Relaxed structures from a DFT study of Sn on Mo's site in Mo (Im-3m)

They can include metastable forms and reference structures, such as a clean host or a free molecule. Learned potentials proposed many of the starting structures, and made any amorphous part.

A periodic cell (Mo127Sn), relaxed in PBEsol:
128
Lattice="0 12.5188 0 12.5188 0 0 0 0 -12.5188" pbc="T T T"
Mo 0 12.517 -12.512
Mo 1.607 1.607 -10.995
Mo 4.704 1.567 -10.954
Mo 7.817 1.567 -10.953
Mo 10.914 1.607 -10.995
Mo 1.566 4.705 -10.954
Mo 4.695 4.696 -10.956
Mo 7.827 4.696 -10.956
Mo 10.955 4.705 -10.954
Mo 1.566 7.818 -10.953
Mo 4.695 7.828 -10.956
Mo 7.826 7.828 -10.956
Mo 10.955 7.818 -10.954
Mo 1.606 10.915 -10.995
Mo 10.914 10.915 -10.995
Mo 4.704 10.956 -10.954
Mo 7.817 10.957 -10.954
Sn 0.001 0.002 -9.39
Mo 0 3.119 -9.393
Mo 3.141 3.139 -9.393
Mo 6.259 3.128 -9.393
Mo 9.378 3.139 -9.393
Mo 0 6.258 -9.393
Mo 3.13 6.258 -9.393
Mo 6.26 6.258 -9.393
Mo 9.389 6.258 -9.393
Mo 0 9.397 -9.393
Mo 3.14 9.376 -9.393
Mo 6.259 9.388 -9.393
Mo 9.378 9.377 -9.393
Mo 3.12 12.517 -9.393
Mo 6.259 12.517 -9.393
Mo 9.399 12.517 -9.393
Mo 1.607 1.607 -7.784
Mo 4.704 1.567 -7.825
Mo 7.817 1.567 -7.825
Mo 10.914 1.608 -7.784
Mo 1.566 4.705 -7.825
Mo 4.695 4.696 -7.823
Mo 7.827 4.696 -7.823
Mo 10.956 4.705 -7.825
Mo 1.566 7.818 -7.825
Mo 4.695 7.828 -7.823
Mo 7.827 7.828 -7.823
Mo 10.956 7.818 -7.825
Mo 1.606 10.915 -7.784
Mo 10.914 10.915 -7.784
Mo 4.704 10.957 -7.824
Mo 7.817 10.957 -7.825
Mo 0 3.139 -6.252
Mo 3.136 3.134 -6.257
Mo 6.26 3.127 -6.264
Mo 9.384 3.134 -6.257
Mo 0 6.258 -6.263
Mo 3.129 6.258 -6.264
Mo 6.26 6.258 -6.258
Mo 9.391 6.258 -6.264
Mo 0 9.376 -6.253
Mo 3.135 9.382 -6.257
Mo 6.26 9.389 -6.264
Mo 9.384 9.382 -6.257
Mo 0 12.517 -6.273
Mo 3.141 12.517 -6.252
Mo 6.259 12.517 -6.263
Mo 9.378 12.517 -6.253
Mo 1.565 1.567 -4.687
Mo 4.694 1.568 -4.696
Mo 7.826 1.568 -4.696
Mo 10.955 1.567 -4.687
Mo 1.567 4.696 -4.696
Mo 4.698 4.699 -4.692
Mo 7.823 4.699 -4.692
Mo 10.954 4.696 -4.696
Mo 1.567 7.828 -4.696
Mo 4.698 7.824 -4.692
Mo 7.823 7.824 -4.692
Mo 10.954 7.828 -4.696
Mo 1.566 10.957 -4.686
Mo 4.695 10.955 -4.696
Mo 7.826 10.954 -4.696
Mo 10.955 10.956 -4.686
Mo 0 3.128 -3.133
Mo 3.129 3.127 -3.133
Mo 6.26 3.133 -3.133
Mo 9.39 3.127 -3.133
Mo 0 6.258 -3.134
Mo 3.134 6.258 -3.133
Mo 6.26 6.258 -3.133
Mo 9.385 6.258 -3.133
Mo 0 9.388 -3.133
Mo 3.128 9.389 -3.133
Mo 6.259 9.384 -3.133
Mo 9.39 9.389 -3.133
Mo 0 12.517 -3.133
Mo 3.13 12.517 -3.133
Mo 6.259 12.518 -3.134
Mo 9.389 12.517 -3.133
Mo 1.565 1.567 -1.573
Mo 4.694 1.568 -1.564
Mo 7.827 1.568 -1.564
Mo 10.955 1.567 -1.573
Mo 1.567 4.696 -1.564
Mo 4.698 4.699 -1.568
Mo 7.823 4.699 -1.568
Mo 10.954 4.696 -1.564
Mo 1.567 7.828 -1.564
Mo 4.698 7.824 -1.568
Mo 7.823 7.824 -1.568
Mo 10.954 7.828 -1.564
Mo 1.565 10.957 -1.573
Mo 4.694 10.955 -1.564
Mo 7.826 10.954 -1.564
Mo 10.955 10.957 -1.574
Mo 0 3.139 -0.015
Mo 3.135 3.134 -0.009
Mo 6.26 3.127 -0.002
Mo 9.384 3.134 -0.009
Mo 0 6.258 -0.004
Mo 3.129 6.258 -0.002
Mo 6.26 6.258 -0.007
Mo 9.391 6.258 -0.002
Mo 0 9.377 -0.014
Mo 3.135 9.383 -0.008
Mo 6.26 9.389 -0.002
Mo 9.384 9.383 -0.008
Mo 3.14 12.517 -0.015
Mo 6.259 12.517 -0.004
Mo 9.378 12.517 -0.015
